Relaxed structures from a DFT study of thiophene adsorbed on amorphous SiO2 with 4.1 F per nm²

They can include metastable forms and reference structures, such as a clean host or a free molecule. Learned potentials proposed many of the starting structures, and made any amorphous part.

A slab (C4F6H10O54SSi29), relaxed in r2SCAN+rVV10 with the first 34 atoms held:
104
Lattice="12.0481 0 0 -0.1842 12.0409 0 0 0 31" pbc="T T F"
H 6.495 8.504 5
H 1.397 2.37 5.221
H 5.891 4.253 5.189
H 11.44 11.547 5.236
O 0.269 11.591 5.618
O 0.771 2.226 5.933
O 8.161 3.645 6.092
H 10.633 4.226 6.212
Si 6.606 3.958 6.436
Si 6.571 8.685 6.449
Si 0.771 0.764 6.654
O 7.192 10.182 6.744
H 2.94 4.14 6.884
Si 9.444 3.98 7.027
O 5.941 2.668 7.147
O 7.549 7.546 7.092
O 5.076 8.57 7.086
O 2.237 0.405 7.21
O 6.488 5.182 7.481
O 9.145 0.083 7.704
O 11.695 0.874 7.784
O 9.067 5.368 7.81
O 3.884 10.753 7.875
O 9.703 2.679 7.951
Si 7.654 6.183 7.968
Si 7.948 10.878 8
Si 3.326 0.06 8.346
Si 10.2 1.178 8.301
Si 4.285 9.267 8.312
O 8.806 9.659 8.647
O 2.967 8.441 8.835
O 6.863 11.426 9.101
O 5.329 9.28 9.562
O 2.308 11.819 9.685
Si 3.011 4.297 8.329
O 3.005 5.891 8.475
O 4.471 1.163 8.66
Si 5.358 2.516 8.661
O 4.381 3.747 8.988
O 1.798 3.582 9.13
O 7.306 6.454 9.52
Si 2.84 7.026 9.581
O 6.531 2.618 9.789
O 10.35 1.103 9.902
Si 9.178 9.478 10.223
O 1.395 6.807 10.287
O 11.73 3.296 10.539
O 10.654 10.024 10.506
O 4.12 7.041 10.592
Si 1.3 3.321 10.653
O 9.003 7.961 10.737
Si 7.102 11.497 10.709
O 9.044 3.188 10.751
Si 10.46 2.378 10.906
Si 4.965 8.401 10.922
Si 7.617 2.441 10.977
Si 7.659 7.083 10.958
Si 1.993 0.291 11.129
O 7.968 0.867 11.05
O 8.136 10.342 11.1
O 1.943 1.92 11.187
O 0.315 11.806 11.351
O 6.399 7.95 11.523
O 1.714 4.587 11.603
O 5.85 11.372 11.734
Si 1.189 6.121 11.751
Si 11.398 10.613 11.812
O 3.999 9.275 11.875
O 7.978 5.93 12.038
O 2.746 11.633 12.258
O 10.727 1.848 12.397
O 11.729 6.087 12.377
O 0.203 9.357 12.364
O 7.104 2.803 12.474
H 4.353 2.421 12.69
O 1.93 7.211 12.716
O 10.353 11.274 12.877
H 5.238 4.876 13.001
Si 3.354 10.295 12.959
C 3.991 3.158 13.388
Si 1.132 8.486 13.365
Si 5.904 11.38 13.379
Si 10.275 0.732 13.461
Si 8.54 5.697 13.52
F 9.172 4.254 13.595
C 4.428 4.441 13.569
Si 7.38 1.93 13.829
F 7.117 10.497 13.847
O 8.755 1.079 13.862
Si 11.306 6.489 13.907
O 9.71 6.732 13.922
O 2.265 9.513 13.878
O 4.542 10.756 13.941
O 6.212 0.827 13.952
S 2.696 2.782 14.437
O 0.084 7.798 14.406
F 7.369 5.811 14.548
C 3.699 5.122 14.576
F 11.164 0.879 14.747
F 11.644 5.298 14.876
H 3.897 6.14 14.884
F 7.298 2.889 15.059
C 2.721 4.345 15.133
H 2.026 4.597 15.918

A slab (C4F6H10O54SSi29), relaxed in r2SCAN+rVV10 with the first 34 atoms held:
104
Lattice="12.0481 0 0 -0.1842 12.0409 0 0 0 31" pbc="T T F"
H 6.495 8.504 5
H 1.397 2.37 5.221
H 5.891 4.253 5.189
H 11.44 11.547 5.236
O 0.269 11.591 5.618
O 0.771 2.226 5.933
O 8.161 3.645 6.092
H 10.633 4.226 6.212
Si 6.606 3.958 6.436
Si 6.571 8.685 6.449
Si 0.771 0.764 6.654
O 7.192 10.182 6.744
H 2.94 4.14 6.884
Si 9.444 3.98 7.027
O 5.941 2.668 7.147
O 7.549 7.546 7.092
O 5.076 8.57 7.086
O 2.237 0.405 7.21
O 6.488 5.182 7.481
O 9.145 0.083 7.704
O 11.695 0.874 7.784
O 9.067 5.368 7.81
O 3.884 10.753 7.875
O 9.703 2.679 7.951
Si 7.654 6.183 7.968
Si 7.948 10.878 8
Si 3.326 0.06 8.346
Si 10.2 1.178 8.301
Si 4.285 9.267 8.312
O 8.806 9.659 8.647
O 2.967 8.441 8.835
O 6.863 11.426 9.101
O 5.329 9.28 9.562
O 2.308 11.819 9.685
Si 3.019 4.299 8.326
O 3.029 5.895 8.454
O 4.471 1.163 8.659
Si 5.36 2.514 8.661
O 4.385 3.746 8.99
O 1.806 3.593 9.14
O 7.31 6.457 9.52
Si 2.85 7.019 9.569
O 6.541 2.62 9.778
O 10.352 1.105 9.903
Si 9.181 9.483 10.224
O 1.404 6.764 10.264
O 11.742 3.29 10.548
O 10.657 10.033 10.503
O 4.126 7.037 10.583
O 9.049 3.191 10.75
Si 1.313 3.318 10.661
O 9.005 7.967 10.74
Si 7.102 11.501 10.709
Si 10.463 2.38 10.907
Si 4.968 8.397 10.922
Si 7.616 2.449 10.973
Si 7.663 7.083 10.958
Si 2.004 0.29 11.134
O 7.963 0.874 11.054
O 8.14 10.348 11.1
O 1.961 1.923 11.208
O 0.323 11.81 11.364
O 6.402 7.948 11.526
O 1.737 4.571 11.627
Si 1.206 6.113 11.744
O 5.85 11.371 11.734
Si 11.399 10.617 11.814
O 4.004 9.27 11.877
O 7.985 5.93 12.037
O 2.76 11.628 12.254
O 10.723 1.85 12.401
O 11.75 6.063 12.376
O 0.191 9.357 12.373
O 7.098 2.823 12.466
O 1.931 7.235 12.676
O 10.346 11.278 12.873
Si 3.359 10.289 12.959
Si 1.138 8.487 13.363
Si 5.896 11.398 13.376
Si 10.26 0.732 13.458
Si 8.575 5.675 13.503
F 9.219 4.236 13.552
Si 7.369 1.942 13.814
O 6.184 0.855 13.936
O 8.737 1.079 13.852
S 4.32 5.256 13.92
Si 11.328 6.475 13.903
O 9.733 6.721 13.906
O 2.256 9.53 13.875
F 7.118 10.534 13.861
O 4.546 10.751 13.944
H 5.399 7.382 14.43
O 0.097 7.786 14.403
F 7.433 5.761 14.564
H 2.366 4.011 14.69
C 4.551 6.767 14.686
F 11.141 0.88 14.751
C 2.908 4.933 14.831
F 11.648 5.28 14.875
F 7.293 2.9 15.046
C 3.578 7.008 15.618
C 2.636 5.953 15.704
H 3.545 7.905 16.221
H 1.795 5.942 16.383

A slab (C4F6H10O54SSi29), relaxed in r2SCAN+rVV10 with the first 34 atoms held:
104
Lattice="12.0481 0 0 -0.1842 12.0409 0 0 0 31" pbc="T T F"
H 6.495 8.504 5
H 1.397 2.37 5.221
H 5.891 4.253 5.189
H 11.44 11.547 5.236
O 0.269 11.591 5.618
O 0.771 2.226 5.933
O 8.161 3.645 6.092
H 10.633 4.226 6.212
Si 6.606 3.958 6.436
Si 6.571 8.685 6.449
Si 0.771 0.764 6.654
O 7.192 10.182 6.744
H 2.94 4.14 6.884
Si 9.444 3.98 7.027
O 5.941 2.668 7.147
O 7.549 7.546 7.092
O 5.076 8.57 7.086
O 2.237 0.405 7.21
O 6.488 5.182 7.481
O 9.145 0.083 7.704
O 11.695 0.874 7.784
O 9.067 5.368 7.81
O 3.884 10.753 7.875
O 9.703 2.679 7.951
Si 7.654 6.183 7.968
Si 7.948 10.878 8
Si 3.326 0.06 8.346
Si 10.2 1.178 8.301
Si 4.285 9.267 8.312
O 8.806 9.659 8.647
O 2.967 8.441 8.835
O 6.863 11.426 9.101
O 5.329 9.28 9.562
O 2.308 11.819 9.685
Si 3.012 4.3 8.328
O 3.011 5.895 8.472
O 4.471 1.163 8.66
Si 5.358 2.516 8.662
O 4.381 3.748 8.988
O 1.798 3.593 9.134
O 7.305 6.458 9.518
Si 2.84 7.026 9.582
O 6.531 2.618 9.791
O 10.348 1.106 9.902
Si 9.18 9.48 10.223
O 1.396 6.798 10.288
O 11.73 3.3 10.537
O 10.655 10.028 10.504
O 4.12 7.041 10.593
Si 1.301 3.324 10.656
O 9.005 7.963 10.736
Si 7.102 11.497 10.71
O 9.041 3.188 10.761
Si 10.46 2.382 10.906
Si 4.967 8.401 10.922
Si 7.612 2.441 10.984
Si 7.66 7.084 10.955
Si 1.996 0.294 11.128
O 7.965 0.868 11.057
O 8.14 10.345 11.1
O 1.946 1.922 11.183
O 0.316 11.813 11.352
O 6.401 7.951 11.523
O 1.716 4.584 11.613
O 5.851 11.368 11.736
Si 1.189 6.118 11.757
Si 11.404 10.615 11.809
O 4.001 9.273 11.877
O 7.98 5.925 12.027
O 2.746 11.63 12.255
O 10.738 1.851 12.394
O 11.731 6.082 12.389
O 0.212 9.36 12.354
O 7.095 2.8 12.483
O 1.931 7.215 12.713
H 4.401 2.352 12.928
O 10.361 11.275 12.88
Si 3.356 10.294 12.959
Si 1.134 8.49 13.364
Si 5.911 11.369 13.38
Si 10.291 0.735 13.46
H 4.9 4.864 13.544
Si 8.54 5.694 13.509
C 3.812 2.944 13.615
F 9.183 4.255 13.587
Si 7.392 1.924 13.834
F 7.117 10.474 13.842
O 8.775 1.087 13.871
C 4.091 4.25 13.91
Si 11.297 6.501 13.912
O 9.7 6.741 13.912
O 2.265 9.518 13.879
O 4.541 10.759 13.941
O 6.237 0.81 13.962
H 2.287 1.452 14.219
C 2.668 2.461 14.299
O 0.076 7.811 14.401
F 7.363 5.791 14.532
F 11.195 0.886 14.737
F 11.615 5.323 14.903
S 2.95 4.889 15.014
F 7.303 2.886 15.062
C 2.089 3.412 15.091
H 1.212 3.325 15.711
